Relaxed crystal structures

Zn5Te4S (Imm2), relaxed in r2SCAN+rVV10:
{"group": "Imm2", "cell": {"a": 4.204, "b": 21.059, "c": 5.909}, "sites": [["Zn", "2a", 0, 0, 0], ["Zn", "4d", 0, 0.2007, 0.0522], ["Zn", "4d", 0, 0.4113, 0.0535], ["Te", "4d", 0, 0.0953, 0.2894], ["Te", "4d", 0, 0.3048, 0.2916], ["S", "2b", 0, 0.5, 0.2928]]}
